Relaxed structures from a DFT study of an O vacancy near the interface of HfO2 on Si(001)

They can include metastable forms and reference structures, such as a clean host or a free molecule. Learned potentials proposed many of the starting structures, and made any amorphous part.

A periodic cell (H4Hf39O89Si104, charge +1, net moment 1 μB), relaxed in r2SCAN:
236
Lattice="10.8885 0 0 0 10.8885 0 -0.3885 -0.5417 31.6355" pbc="T T T"
O 1.335 9.357 0.157
O 1.205 4.154 0.26
Si 7.642 8.378 0.382
Si 0.163 10.485 0.408
Si 5.357 10.701 0.427
Si 2.416 3.076 0.536
Si 7.449 3.178 0.725
Si 5.833 4.972 0.721
Si -0.009 5.189 0.651
Si 2.393 8.221 0.684
Si 1.243 1.319 1.674
Si 9.328 9.479 1.692
Si 6.538 1.336 1.831
Si 9.311 4.024 1.914
Si 3.98 4.108 1.925
Si 6.7 6.794 1.892
Si 3.93 9.497 1.879
Si 1.145 6.749 1.968
Si 8.017 -0.016 3.105
Si 10.733 2.607 3.139
Si 2.558 0.02 3.17
Si 5.29 8.126 3.224
Si 10.633 8.155 3.198
Si 5.225 2.66 3.277
Si 2.594 5.447 3.27
Si 8.062 5.471 3.286
Si 9.361 1.308 4.535
Si 1.196 4.02 4.525
Si 1.164 9.529 4.515
Si 6.671 9.52 4.523
Si 3.881 1.319 4.622
Si 6.638 4.068 4.566
Si 3.921 6.811 4.62
Si 9.389 6.806 4.649
Si 5.298 -0.035 5.914
Si 10.708 -0.029 5.918
Si 2.532 2.7 5.945
Si 8.015 2.696 5.901
Si 5.283 5.426 5.946
Si 10.766 5.405 5.924
Si 2.528 8.178 5.916
Si 7.994 8.172 5.938
Si 1.17 1.339 7.287
Si 6.648 1.34 7.28
Si 3.911 4.064 7.296
Si 9.378 4.059 7.266
Si 1.213 6.782 7.299
Si 6.644 6.805 7.293
Si 3.918 9.511 7.273
Si 9.359 9.511 7.304
Si 2.559 -0.012 8.62
Si 5.282 2.702 8.643
Si 10.722 2.712 8.647
Si 8.026 5.437 8.616
Si 10.719 8.14 8.649
Si 5.265 8.152 8.646
Si 7.999 -0.016 8.662
Si 2.573 5.428 8.671
Si 3.894 1.347 9.999
Si 9.366 1.358 10.006
Si 1.202 4.058 10.025
Si 6.66 4.091 9.97
Si 3.944 6.784 10.029
Si 9.371 6.771 10.019
Si 1.215 9.51 9.982
Si 6.612 9.517 10.02
Si -0.125 0.006 11.333
Si 8.012 2.75 11.336
Si 5.241 0.01 11.375
Si 2.555 2.692 11.399
Si -0.133 5.429 11.392
Si 5.314 5.411 11.375
Si 7.96 8.11 11.35
Si 2.566 8.155 11.352
Si 9.361 9.513 12.59
Si 6.584 1.46 12.67
Si 3.951 4.051 12.735
Si 9.388 4.061 12.739
Si 1.268 6.778 12.743
Si 3.882 9.52 12.74
Si 1.196 1.337 12.79
Si 6.638 6.753 12.79
Si 7.993 0.053 13.832
Si 10.708 8.17 13.955
Si -0.144 2.736 14.148
Si 2.681 5.42 14.13
Si 8.047 5.379 14.143
Si 5.213 8.134 14.088
Si 2.546 -0.031 14.171
Si 5.276 2.759 14.191
Si 6.66 9.612 15.172
Si 9.235 1.339 15.317
Si 9.495 6.761 15.391
Si 1.134 9.427 15.436
Si 1.282 4.098 15.505
Si 3.951 1.297 15.559
Si 6.681 4.111 15.632
Si 3.974 6.792 15.63
Si 8.085 8.295 16.393
Si 10.312 10.587 16.547
Si 0.355 5.877 16.74
Si 2.012 7.633 16.677
Si 5.538 0.007 16.771
Si 7.69 2.321 16.822
Si 2.841 2.921 16.822
Si 5.839 5.947 16.971
O 6.856 7.379 17.176
O 9.151 9.448 17.169
O 6.612 1.149 17.329
O 10.564 0.403 18.02
H 8.389 2.827 18.028
O 5.002 9.89 17.971
H 2.183 8.075 18.079
O -0.028 5.439 18.248
O 2.448 2.458 18.366
O 5.717 5.806 18.603
Hf 5.935 8.018 19.164
O 7.72 8.904 19.262
Hf 9.209 10.227 19.291
Hf 1.005 1.427 19.45
O 1.67 10.327 19.504
O 3.889 7.896 19.619
Hf 3.648 10.008 19.702
O 10.564 2.843 19.768
O 8.529 6.131 19.841
O 8.062 0.881 19.873
O 4.318 1.046 19.954
O 5.952 3.008 20.036
Hf 10.09 4.856 19.982
Hf 3.922 3.148 20.292
O 10.108 8.742 20.272
O 2.481 4.56 20.518
Hf 6.819 4.936 20.491
O 5.504 9.699 20.595
O 8.492 3.757 20.676
O 10.488 0.383 20.756
Hf 6.231 0.889 20.776
O 6.511 7.165 20.835
O 2.07 1.967 21.075
O 4.812 5.053 21.094
Hf 3.306 6.604 21.172
Hf 8.42 7.846 21.193
Hf 9.203 1.987 21.391
O 0.335 5.274 21.548
Hf 0.84 9.581 21.472
O 1.505 7.643 21.577
O 2.925 10.057 21.62
O 7.684 9.832 21.817
O 7.295 1.915 22.189
O 4.047 2.851 22.286
Hf 1.636 3.81 22.317
O 9.135 6.337 22.409
O 4.391 7.671 22.356
O 6.904 4.919 22.525
O 5.228 0.418 22.629
O -0.239 2.822 22.56
Hf 3.181 0.831 22.771
O 10.182 8.72 22.816
Hf 5.72 9.074 22.754
O 3.023 5.431 22.955
Hf 0.162 6.762 23.013
O 1.063 -0.246 23.252
Hf 5.011 4.531 23.264
O 7.443 7.963 23.275
O 9.227 0.764 23.372
O 2.025 2.248 23.687
Hf 8.629 9.753 23.722
Hf 7.846 6.005 24.039
Hf 0.198 1.475 24.104
Hf 6.787 1.482 24.116
O 0.858 5.034 24.07
O 1.628 7.728 24.35
O 5.969 3.237 24.432
O 6.716 10.348 24.377
O 3.287 -0.261 24.508
O 5.737 6.002 24.523
O 9.932 6.657 24.841
O 4.992 8.606 24.758
Hf 2.616 5.999 24.977
O 3.67 4.249 25.109
O 8.554 4.415 25.224
Hf 1.646 9.565 25.298
O 0.255 2.86 25.549
O 5.143 1.31 25.601
O 8.886 9.614 25.703
O 0.717 0.394 25.798
O 8.01 1.512 25.76
Hf 10.521 4.802 25.786
O 7.661 7.036 25.861
Hf 4.76 10.265 25.926
Hf 5.688 7.265 26.114
Hf 4.407 2.99 26.414
O 3.669 6.851 26.493
O 1.417 5.67 26.564
Hf 9.416 7.77 26.591
O 0.358 8.698 26.748
O 3.044 9.496 26.808
Hf 7.812 3.288 26.87
O 5.956 4.193 26.901
O 6.237 9.207 27.049
Hf 8.02 -0.138 27.322
O 2.527 2.693 27.344
Hf 0.494 1.828 27.375
O 9.79 3.386 27.369
O 9.9 5.992 27.52
O 9.826 0.502 27.872
O 4.495 0.322 27.959
O 7.096 1.693 28.011
Hf 2.358 6.687 28.145
O 6.133 6.739 28.12
O 8.902 8.906 28.221
O 1.438 0.227 28.559
O 3.695 5.294 28.677
Hf -0.066 9.729 28.713
O 4.75 2.952 28.761
O 7.838 4.319 28.751
Hf 5.872 4.895 28.89
Hf 3.128 9.943 28.855
Hf 10.114 4.632 29.036
O 1.643 8.476 29.023
O 0.552 2.982 29.097
O 6.94 -0.443 29.197
Hf 2.527 3.625 29.159
O 1.22 5.378 29.19
O 4.367 8.421 29.224
Hf 6.359 8.48 29.198
Hf 5.645 1.168 29.292
O 7.492 7.353 30.488
O 10.208 10.253 30.527
O 4.414 -0.055 30.639
O 2.798 2.429 30.739
O 5.364 4.866 30.8
H 7.26 2.299 30.876
O 9.782 5.131 30.919
H 2.657 7.002 31.162
O 6.083 9.01 31.564

A periodic cell (H4Hf39O89Si104, charge -1, net moment 1 μB), relaxed in r2SCAN:
236
Lattice="10.8885 0 0 0 10.8885 0 -0.3885 -0.5417 31.6355" pbc="T T T"
O 1.25 9.266 0.153
O 1.153 4.079 0.262
Si 7.59 8.322 0.372
Si 0.13 10.445 0.404
Si 5.31 10.655 0.422
Si 2.393 3.033 0.521
Si 7.393 3.131 0.73
Si 5.782 4.932 0.723
Si 10.857 5.144 0.66
Si 2.337 8.164 0.688
Si 1.216 1.265 1.668
Si 9.277 9.427 1.67
Si 6.487 1.278 1.826
Si 9.264 3.976 1.901
Si 3.932 4.057 1.93
Si 6.652 6.742 1.896
Si 3.875 9.446 1.871
Si 1.109 6.688 1.988
Si 10.677 2.539 3.122
Si 7.956 10.799 3.095
Si 2.5 -0.047 3.174
Si 5.223 8.06 3.219
Si 10.567 8.089 3.187
Si 5.162 2.589 3.27
Si 2.539 5.373 3.283
Si 8.001 5.404 3.284
Si 9.301 1.235 4.519
Si 1.129 3.943 4.523
Si 6.606 9.448 4.518
Si 1.096 9.454 4.507
Si 3.82 1.247 4.623
Si 6.572 3.99 4.558
Si 3.859 6.737 4.623
Si 9.325 6.737 4.646
Si 2.456 2.614 5.939
Si 7.942 2.607 5.884
Si 5.203 5.331 5.936
Si 10.69 5.322 5.914
Si 2.45 8.091 5.904
Si 7.917 8.088 5.932
Si 5.225 10.769 5.908
Si 10.629 10.775 5.904
Si 9.295 3.969 7.248
Si 1.09 1.247 7.272
Si 6.574 1.251 7.27
Si 3.826 3.972 7.298
Si 1.133 6.693 7.29
Si 6.56 6.706 7.272
Si 3.838 9.418 7.257
Si 9.28 9.427 7.298
Si 2.468 -0.117 8.592
Si 5.192 2.594 8.63
Si 10.627 2.61 8.619
Si 7.929 5.333 8.588
Si 5.17 8.036 8.614
Si 10.631 8.041 8.635
Si 7.911 -0.111 8.65
Si 2.474 5.33 8.664
Si 3.803 1.22 9.977
Si 9.279 1.263 9.993
Si 1.084 3.955 10.005
Si 6.565 3.989 9.951
Si 3.845 6.684 10.016
Si 9.262 6.668 9.988
Si 1.13 9.41 9.966
Si 6.519 9.39 9.98
Si 5.131 -0.165 11.329
Si 10.663 -0.109 11.306
Si 2.448 2.573 11.337
Si 7.913 2.645 11.311
Si 5.212 5.306 11.346
Si 2.464 8.046 11.339
Si 7.859 7.998 11.323
Si 10.603 5.313 11.359
Si 6.497 1.272 12.57
Si 9.264 9.393 12.568
Si 1.103 1.224 12.745
Si 3.835 3.921 12.663
Si 1.109 6.67 12.681
Si 9.233 3.978 12.755
Si 6.532 6.648 12.771
Si 3.8 9.362 12.762
Si 7.89 -0.088 13.798
Si 10.574 8.042 13.941
Si 5.165 2.541 14.013
Si 2.502 5.291 13.992
Si 2.449 -0.152 14.126
Si 10.631 2.626 14.079
Si 5.131 7.965 14.139
Si 7.867 5.291 14.182
Si 6.595 9.478 15.19
Si 9.146 1.232 15.255
Si 1.152 3.981 15.415
Si 9.337 6.689 15.424
Si 1.031 9.323 15.386
Si 3.84 1.203 15.477
Si 6.411 3.895 15.486
Si 3.779 6.545 15.547
Si 8.04 8.274 16.531
Si 10.291 10.561 16.519
Si 0.264 5.787 16.642
Si 1.915 7.518 16.596
Si 5.489 -0.003 16.687
Si 7.601 2.28 16.691
Si 2.877 2.985 16.674
Si 4.585 4.657 16.818
O 9.149 9.462 17.227
O 6.563 1.113 17.288
O 6.949 7.582 17.532
H 8.299 2.873 17.864
O 10.657 0.44 17.953
H 2.154 7.903 18.011
O 4.992 9.97 17.979
O -0.005 5.378 18.188
O 2.554 2.569 18.289
O 4.797 4.641 18.448
Hf 6.028 8.309 19.144
Hf 9.346 10.338 19.306
Hf 1.133 1.526 19.384
O 7.811 9.122 19.475
O 1.756 10.413 19.497
O 3.978 8.027 19.605
O -0.241 2.876 19.742
Hf 3.731 10.171 19.714
O 8.18 0.979 19.919
O 8.694 6.18 19.901
O 4.415 1.214 19.955
Hf 4.096 3.397 20.024
Hf 10.237 4.895 19.979
O 6.146 3.078 20.23
O 10.191 8.819 20.317
O 2.601 4.694 20.501
Hf 6.999 4.982 20.625
O 6.607 7.141 20.638
O 5.575 9.871 20.634
O 10.605 0.449 20.75
Hf 6.346 1.053 20.827
O 8.667 3.83 20.77
O 2.11 2.041 21.052
O 4.956 5.193 21.101
Hf 3.438 6.728 21.141
Hf 8.473 7.918 21.173
Hf 9.348 2.042 21.427
Hf 0.939 9.677 21.486
O 0.462 5.351 21.554
O 1.611 7.743 21.585
O 3.019 10.18 21.633
O 7.693 9.984 21.936
O 4.042 3.045 22.215
O 7.465 1.996 22.28
Hf 1.819 3.885 22.281
O 4.549 7.785 22.318
O 9.223 6.426 22.442
O -0.086 2.896 22.563
O 7.013 4.953 22.598
O 5.326 0.613 22.672
Hf 3.292 1.006 22.707
Hf 5.783 9.242 22.807
O 10.271 8.811 22.857
O 3.117 5.577 22.954
Hf 0.257 6.835 22.998
Hf 5.046 4.619 23.241
O 7.482 8.025 23.23
O 1.162 -0.167 23.276
O 9.389 0.808 23.405
O 2.158 2.343 23.718
Hf 8.717 9.833 23.729
Hf 0.325 1.573 24.109
O 0.949 5.127 24.087
Hf 7.943 6.099 24.071
Hf 6.846 1.569 24.159
O 1.709 7.824 24.346
O 5.926 3.28 24.438
O 6.757 10.437 24.448
O 3.408 -0.16 24.48
O 5.835 6.059 24.54
O 5.056 8.665 24.772
O 10.018 6.73 24.856
Hf 2.676 6.102 24.983
O 3.723 4.361 25.097
Hf 1.741 9.678 25.25
O 8.621 4.494 25.275
O 0.338 2.952 25.564
O 5.244 1.378 25.701
O 8.915 9.69 25.728
O 0.829 0.497 25.814
O 8.082 1.596 25.792
Hf -0.278 4.892 25.799
O 7.744 7.148 25.86
Hf 4.828 10.335 25.936
Hf 5.762 7.323 26.111
Hf 4.486 3.092 26.378
O 3.747 6.935 26.502
O 1.495 5.771 26.595
Hf 9.514 7.853 26.591
O 0.416 8.823 26.713
O 3.096 9.58 26.793
Hf 7.911 3.34 26.921
O 6.05 4.232 26.927
O 6.277 9.24 27.087
O 2.616 2.754 27.34
Hf 8.085 -0.103 27.353
Hf 0.571 1.902 27.377
O 9.887 3.469 27.399
O 9.979 6.076 27.546
O 9.894 0.578 27.872
O 4.573 0.332 27.992
O 7.186 1.721 28.07
O 6.197 6.764 28.112
Hf 2.501 6.769 28.178
O 8.99 8.974 28.229
O 1.506 0.299 28.578
O 3.802 5.315 28.637
Hf -0.005 9.797 28.707
O 4.831 2.976 28.791
O 7.911 4.357 28.79
Hf 3.162 10.002 28.846
Hf 5.957 4.927 28.92
Hf 10.25 4.712 29.05
O 1.666 8.539 29.019
O 0.657 3.051 29.1
O 4.309 8.353 29.149
O 6.98 -0.447 29.237
Hf 2.638 3.663 29.161
O 1.343 5.44 29.223
Hf 6.316 8.496 29.199
Hf 5.72 1.192 29.317
O 7.432 7.311 30.47
O 10.235 10.284 30.524
O 4.402 -0.103 30.616
O 2.818 2.435 30.742
O 5.332 4.858 30.807
H 7.215 2.258 30.878
O 9.818 5.153 30.924
H 2.61 6.951 31.167
O 6.023 8.952 31.547

A periodic cell (H4Hf39O89Si104), relaxed in r2SCAN:
236
Lattice="10.8885 0 0 0 10.8885 0 -0.3885 -0.5417 31.6355" pbc="T T T"
O 1.321 9.336 0.154
O 1.189 4.139 0.264
Si 7.637 8.374 0.373
Si 0.157 10.471 0.397
Si 5.359 10.704 0.415
Si 2.402 3.063 0.533
Si 10.865 5.178 0.642
Si 7.442 3.167 0.727
Si 5.827 4.964 0.715
Si 2.388 8.208 0.678
Si 1.233 1.303 1.671
Si 9.322 9.467 1.687
Si 6.533 1.325 1.833
Si 9.301 4.013 1.916
Si 3.971 4.094 1.918
Si 6.694 6.785 1.887
Si 3.926 9.491 1.866
Si 1.137 6.734 1.96
Si 8.008 -0.033 3.103
Si 10.722 2.59 3.139
Si 2.549 0.003 3.167
Si 5.278 8.113 3.219
Si 10.623 8.139 3.193
Si 5.213 2.645 3.273
Si 2.581 5.429 3.264
Si 8.047 5.458 3.287
Si 9.35 1.289 4.534
Si 1.187 4.002 4.525
Si 1.153 9.509 4.511
Si 6.661 9.502 4.522
Si 3.871 1.303 4.621
Si 6.623 4.049 4.564
Si 3.907 6.791 4.614
Si 9.379 6.79 4.648
Si 5.286 -0.056 5.914
Si 10.693 -0.053 5.916
Si 2.521 2.681 5.949
Si 7.998 2.673 5.898
Si 5.262 5.399 5.944
Si 10.753 5.384 5.923
Si 2.513 8.153 5.912
Si 7.982 8.152 5.941
Si 1.156 1.314 7.282
Si 6.636 1.315 7.284
Si 3.896 4.04 7.312
Si 9.361 4.034 7.26
Si 1.198 6.76 7.302
Si 6.625 6.776 7.282
Si 3.903 9.485 7.267
Si 9.347 9.488 7.312
Si 2.541 -0.041 8.613
Si 10.703 2.683 8.639
Si 8.003 5.407 8.607
Si 5.245 8.115 8.634
Si 7.984 -0.042 8.673
Si 5.271 2.669 8.657
Si 2.549 5.406 8.686
Si 10.705 8.113 8.66
Si 3.877 1.301 10.001
Si 9.358 1.335 10.014
Si 1.165 4.027 10.027
Si 6.654 4.063 9.979
Si 9.341 6.737 10.014
Si 3.926 6.766 10.04
Si 1.206 9.488 9.989
Si 6.592 9.468 10.01
Si -0.138 -0.023 11.343
Si 5.214 -0.066 11.369
Si 2.529 2.656 11.382
Si 8.015 2.73 11.354
Si 5.297 5.381 11.375
Si 10.7 5.389 11.397
Si 2.555 8.143 11.374
Si 7.934 8.07 11.355
Si 6.575 1.386 12.612
Si 9.342 9.474 12.585
Si 3.922 4.009 12.709
Si 1.217 6.753 12.71
Si 1.188 1.311 12.797
Si 9.357 4.045 12.811
Si 6.616 6.712 12.806
Si 3.877 9.476 12.807
Si 7.973 0.013 13.82
Si 10.674 8.128 13.957
Si 5.255 2.653 14.098
Si 2.616 5.389 14.065
Si 2.544 -0.022 14.212
Si -0.12 2.716 14.185
Si 7.971 5.35 14.219
Si 5.211 8.057 14.152
Si 6.67 9.564 15.179
Si 9.229 1.309 15.296
Si 9.456 6.747 15.419
Si 1.116 9.407 15.415
Si 1.342 4.07 15.541
Si 3.949 1.34 15.6
Si 6.534 3.982 15.579
Si 3.894 6.668 15.609
Si 8.108 8.315 16.47
Si 10.335 10.6 16.546
Si 1.987 7.608 16.64
Si 0.344 5.854 16.708
Si 5.543 -0.008 16.751
Si 7.666 2.291 16.773
Si 3.105 3.16 16.925
Si 4.956 5.021 17.049
O 9.191 9.481 17.209
O 6.642 1.095 17.335
O 6.995 7.587 17.38
O 10.631 0.45 17.994
H 8.365 2.86 17.953
H 2.182 8.035 18.044
O 5.003 9.896 17.973
O 0.004 5.433 18.233
O 2.591 2.567 18.418
O 5.567 5.55 18.492
Hf 5.957 8.037 19.028
Hf 9.262 10.251 19.289
Hf 1.076 1.467 19.412
O 7.714 9.02 19.405
O 1.703 10.356 19.505
O 3.901 7.885 19.574
Hf 3.679 9.998 19.714
O 10.62 2.859 19.755
O 8.588 6.151 19.836
O 8.116 0.904 19.872
O 4.349 1.034 19.993
O 5.975 2.985 20.028
Hf 10.131 4.872 19.967
Hf 3.954 3.149 20.275
O 10.108 8.764 20.316
Hf 6.817 4.923 20.407
O 2.507 4.581 20.523
O 8.52 3.77 20.624
O 5.495 9.69 20.625
O 10.54 0.416 20.738
O 6.509 7.086 20.667
Hf 6.282 0.844 20.788
O 2.098 1.982 21.075
O 4.835 5.04 21.091
Hf 3.347 6.613 21.138
Hf 8.363 7.841 21.129
Hf 9.232 2.015 21.362
O 0.357 5.298 21.547
Hf 0.864 9.615 21.476
O 1.535 7.67 21.571
O 2.95 10.067 21.637
O 7.592 9.959 21.896
O 7.33 1.94 22.173
O 4.061 2.87 22.294
Hf 1.666 3.837 22.309
O 4.448 7.663 22.323
O 9.16 6.394 22.402
O 6.932 4.959 22.472
O -0.219 2.845 22.553
O 5.251 0.464 22.656
Hf 3.196 0.871 22.756
Hf 5.686 9.13 22.777
O 10.221 8.78 22.869
O 3.056 5.449 22.951
Hf 0.182 6.799 22.995
O 1.1 -0.206 23.248
Hf 5.05 4.543 23.234
O 7.414 7.98 23.194
O 9.248 0.768 23.374
O 2.041 2.275 23.689
Hf 8.626 9.768 23.702
Hf 7.857 6.029 23.996
Hf 0.211 1.498 24.09
Hf 6.789 1.5 24.082
O 0.877 5.061 24.059
O 1.661 7.746 24.349
O 6.06 3.278 24.404
O 3.314 -0.246 24.496
O 5.752 6.012 24.507
O 6.679 10.366 24.465
O 9.953 6.679 24.83
O 4.968 8.6 24.761
Hf 2.636 6.004 24.958
O 3.691 4.25 25.105
O 8.562 4.451 25.204
Hf 1.67 9.59 25.275
O 0.261 2.881 25.542
O 5.121 1.366 25.573
O 8.018 1.53 25.744
O 8.887 9.639 25.693
O 0.733 0.416 25.792
Hf 10.528 4.825 25.767
O 7.666 7.085 25.811
Hf 4.802 10.297 25.897
Hf 5.691 7.269 26.1
Hf 4.378 3.001 26.435
O 3.678 6.843 26.497
O 1.422 5.677 26.551
Hf 9.424 7.792 26.562
O 0.364 8.722 26.734
Hf 7.797 3.304 26.817
O 3.067 9.503 26.787
O 5.939 4.205 26.897
O 6.241 9.211 27.051
Hf 8.022 -0.122 27.294
O 9.772 3.396 27.348
Hf 0.48 1.842 27.361
O 2.507 2.711 27.355
O 9.896 6.009 27.503
O 4.505 0.344 27.932
O 9.826 0.511 27.864
O 7.092 1.71 27.988
Hf 2.347 6.684 28.127
O 6.14 6.744 28.108
O 8.906 8.914 28.206
O 1.442 0.235 28.548
O 7.833 4.332 28.733
O 3.681 5.3 28.688
Hf -0.06 9.736 28.691
O 4.742 2.963 28.768
Hf 3.135 9.947 28.809
Hf 5.869 4.901 28.88
Hf 10.082 4.639 29.013
O 1.653 8.481 29.005
O 0.525 2.993 29.091
O 6.95 -0.428 29.186
Hf 2.5 3.638 29.167
O 1.201 5.385 29.182
O 4.39 8.451 29.23
Hf 6.375 8.493 29.176
Hf 5.653 1.178 29.274
O 7.495 7.355 30.482
O 10.212 10.245 30.516
O 4.431 -0.032 30.635
O 2.776 2.425 30.735
O 5.369 4.864 30.797
H 7.26 2.289 30.879
O 9.767 5.116 30.912
H 2.651 6.989 31.157
O 6.089 9.014 31.565

A periodic cell (H4Hf39O89Si104), relaxed in r2SCAN:
236
Lattice="10.8885 0 0 0 10.8885 0 -0.3885 -0.5417 31.6355" pbc="T T T"
O 1.251 9.267 0.152
O 1.152 4.076 0.265
Si 7.594 8.323 0.364
Si 0.129 10.445 0.396
Si 5.315 10.657 0.415
Si 2.394 3.031 0.51
Si 7.398 3.131 0.719
Si 5.784 4.931 0.714
Si 10.856 5.143 0.653
Si 2.341 8.162 0.671
Si 1.218 1.264 1.658
Si 9.28 9.427 1.662
Si 6.492 1.28 1.817
Si 9.264 3.973 1.893
Si 3.934 4.055 1.919
Si 6.655 6.741 1.885
Si 3.877 9.444 1.857
Si 1.113 6.688 1.974
Si 10.68 2.539 3.11
Si 7.959 10.8 3.085
Si 2.502 -0.049 3.159
Si 5.226 8.06 3.206
Si 10.572 8.089 3.174
Si 5.165 2.59 3.259
Si 2.541 5.373 3.27
Si 8.003 5.403 3.274
Si 9.303 1.236 4.506
Si 1.131 3.944 4.508
Si 6.574 3.991 4.546
Si 6.607 9.448 4.504
Si 1.099 9.454 4.492
Si 3.823 1.246 4.607
Si 3.861 6.738 4.607
Si 9.329 6.738 4.63
Si 2.458 2.615 5.925
Si 7.943 2.609 5.873
Si 5.205 5.332 5.925
Si 10.693 5.322 5.903
Si 2.451 8.092 5.893
Si 7.92 8.089 5.919
Si 5.228 10.769 5.896
Si 10.632 10.775 5.892
Si 9.296 3.971 7.235
Si 3.839 9.42 7.244
Si 1.093 1.249 7.257
Si 6.575 1.252 7.259
Si 3.828 3.972 7.284
Si 1.134 6.695 7.278
Si 6.562 6.708 7.258
Si 9.283 9.427 7.285
Si 2.469 -0.115 8.585
Si 7.913 -0.112 8.643
Si 5.195 2.596 8.625
Si 10.63 2.611 8.61
Si 7.929 5.334 8.581
Si 5.172 8.038 8.606
Si 10.633 8.042 8.63
Si 2.475 5.33 8.655
Si 6.568 3.99 9.945
Si 3.805 1.222 9.969
Si 9.283 1.264 9.983
Si 1.085 3.955 9.996
Si 3.847 6.686 10.006
Si 9.261 6.669 9.979
Si 1.131 9.412 9.959
Si 6.521 9.39 9.972
Si 5.133 -0.165 11.329
Si 10.665 -0.107 11.307
Si 2.447 2.574 11.338
Si 7.916 2.644 11.311
Si 5.215 5.308 11.345
Si 2.466 8.048 11.337
Si 7.858 7.998 11.325
Si 10.603 5.311 11.357
Si 6.498 1.273 12.569
Si 9.265 9.393 12.567
Si 1.103 1.226 12.746
Si 3.833 3.927 12.66
Si 1.107 6.673 12.672
Si 9.234 3.976 12.756
Si 6.531 6.648 12.774
Si 3.801 9.363 12.762
Si 7.889 -0.089 13.812
Si 5.167 2.546 14.02
Si 2.497 5.298 14.001
Si 10.575 8.042 13.955
Si 2.45 -0.151 14.134
Si 10.632 2.626 14.088
Si 5.129 7.967 14.147
Si 7.868 5.291 14.19
Si 6.596 9.472 15.2
Si 9.15 1.231 15.264
Si 1.153 3.981 15.423
Si 9.336 6.684 15.435
Si 1.036 9.322 15.398
Si 3.842 1.205 15.482
Si 6.414 3.897 15.497
Si 3.776 6.552 15.557
Si 10.289 10.557 16.537
Si 1.914 7.52 16.616
Si 8.035 8.267 16.553
Si 5.488 -0.006 16.7
Si 7.603 2.28 16.707
Si 2.876 2.982 16.692
Si 0.263 5.783 16.662
Si 4.586 4.661 16.836
O 9.148 9.455 17.227
O 6.565 1.11 17.289
O 6.934 7.574 17.535
H 8.301 2.871 17.879
O 10.646 0.44 17.96
H 2.15 7.903 18.031
O 4.985 9.966 17.978
O -0.001 5.374 18.201
O 2.547 2.569 18.292
O 4.792 4.65 18.457
Hf 6.023 8.303 19.164
Hf 9.341 10.339 19.324
Hf 1.13 1.527 19.404
O 7.812 9.115 19.468
O 1.753 10.413 19.493
O 3.975 8.026 19.607
O 10.64 2.876 19.742
Hf 3.726 10.17 19.724
O 8.176 0.982 19.922
O 4.415 1.213 19.949
O 8.687 6.174 19.896
Hf 4.094 3.394 20.048
Hf 10.23 4.893 19.997
O 6.147 3.079 20.227
O 10.192 8.817 20.32
O 2.599 4.694 20.508
Hf 6.999 4.98 20.637
O 5.578 9.869 20.631
O 6.607 7.141 20.652
O 10.604 0.449 20.757
Hf 6.341 1.054 20.83
O 8.667 3.83 20.788
O 2.114 2.044 21.057
O 4.956 5.19 21.109
Hf 3.434 6.726 21.149
Hf 8.476 7.92 21.183
Hf 9.344 2.039 21.44
Hf 0.936 9.672 21.494
O 0.463 5.35 21.561
O 1.611 7.742 21.588
O 3.016 10.179 21.636
O 7.706 9.972 21.927
O 4.046 3.04 22.221
O 7.458 1.992 22.285
Hf 1.818 3.887 22.294
O 4.547 7.788 22.32
O 9.221 6.422 22.439
O -0.085 2.895 22.565
O 7.013 4.948 22.607
O 5.323 0.604 22.672
Hf 3.288 0.998 22.722
Hf 5.788 9.237 22.81
O 10.272 8.809 22.858
O 3.117 5.577 22.958
Hf 0.256 6.834 23.005
O 7.487 8.024 23.236
O 1.162 -0.166 23.279
Hf 5.047 4.619 23.251
O 9.389 0.81 23.404
O 2.157 2.343 23.724
Hf 8.719 9.834 23.734
Hf 0.324 1.573 24.115
O 0.949 5.126 24.089
Hf 7.943 6.098 24.076
Hf 6.844 1.568 24.166
O 1.706 7.823 24.349
O 5.924 3.28 24.448
O 6.765 10.435 24.442
O 3.403 -0.161 24.487
O 5.833 6.062 24.541
O 5.057 8.669 24.771
O 10.015 6.73 24.856
Hf 2.676 6.103 24.988
O 3.723 4.362 25.1
O 8.622 4.493 25.275
Hf 1.736 9.675 25.257
O 0.337 2.952 25.567
O 5.245 1.374 25.699
O 8.92 9.691 25.73
O 0.824 0.494 25.818
O 8.084 1.595 25.792
Hf -0.279 4.89 25.8
O 7.742 7.146 25.864
Hf 4.824 10.333 25.94
Hf 5.76 7.324 26.111
Hf 4.488 3.09 26.378
O 3.745 6.939 26.505
O 1.493 5.771 26.597
Hf 9.51 7.851 26.595
O 0.416 8.819 26.722
O 3.094 9.577 26.797
Hf 7.911 3.342 26.92
O 6.049 4.236 26.925
O 6.279 9.243 27.085
O 2.614 2.756 27.338
Hf 8.085 -0.1 27.353
Hf 0.571 1.903 27.38
O 9.886 3.468 27.4
O 9.977 6.074 27.546
O 9.893 0.578 27.875
O 4.569 0.335 27.99
O 7.183 1.725 28.067
O 6.197 6.768 28.11
Hf 2.492 6.769 28.177
O 8.985 8.974 28.231
O 1.505 0.299 28.581
O 3.798 5.322 28.64
Hf -0.005 9.796 28.703
O 4.829 2.98 28.786
O 7.909 4.358 28.79
Hf 3.161 10.002 28.848
Hf 5.956 4.931 28.914
Hf 10.245 4.712 29.048
O 1.669 8.54 29.025
O 0.656 3.052 29.102
O 6.98 -0.441 29.237
Hf 2.637 3.667 29.155
O 1.337 5.442 29.225
O 4.32 8.365 29.159
Hf 6.323 8.5 29.191
Hf 5.717 1.195 29.31
O 7.437 7.311 30.466
O 10.229 10.285 30.521
O 4.404 -0.094 30.62
O 2.821 2.436 30.738
O 5.329 4.857 30.803
H 7.229 2.259 30.871
O 9.811 5.153 30.925
H 2.612 6.95 31.151
O 6.03 8.956 31.552
